Relaxed point defects in GaTiOsIr (F-43m)

Each is one defect in a periodic cell, named by the atoms that it adds and removes. Nearby atoms may have rearranged, and its site needn't be the most stable one. Unless it was free, the lattice is the bulk crystal's, which may come from another functional.

One interstitial H atom (Ga8HIr8Os8Ti8, net moment 0.9 μB), relaxed in r2SCAN with the lattice free:
33
Lattice="6.0538 -0.0001 -6.0539 -6.077 -6.1878 -0.0232 -12.1078 12.3759 12.1078" pbc="T T T"
Ir 4.511 1.567 -4.513
Ga 2.961 0.021 -3.06
Ga -0.025 -3.048 -3.041
Ir -1.55 -1.489 -1.516
Os -1.55 1.522 -1.516
Ir 1.507 1.567 -1.509
Ga -3.074 -3.048 0.008
Ga -6.061 0.021 0.027
Ti -3.06 0.02 -0.007
Ga -0.024 0.019 0.01
Ga -3.076 3.09 0.009
Ti -0.022 3.076 0.012
Ir -4.577 -1.548 1.511
Os -4.577 1.585 1.511
Os -1.533 4.664 1.504
Ti -6.094 0.02 3.028
Ga -6.078 3.09 3.012
Ti -3.053 3.15 3.034
Ga -3.053 6.207 3.035
Ti -3.055 9.264 3.033
Ir -7.603 4.468 4.538
H -7.605 6.207 4.538
Os -4.584 4.664 4.555
Ir -4.584 7.755 4.553
Ti -9.099 6.21 6.032
Ti -6.078 9.337 6.064
Ir -10.631 4.679 7.564
Os -10.631 7.73 7.564
Ir -7.588 7.755 7.557
Os -7.598 10.852 7.595
Ti -12.163 6.209 9.096
Os -13.658 7.903 10.591
Os -10.601 10.852 10.598
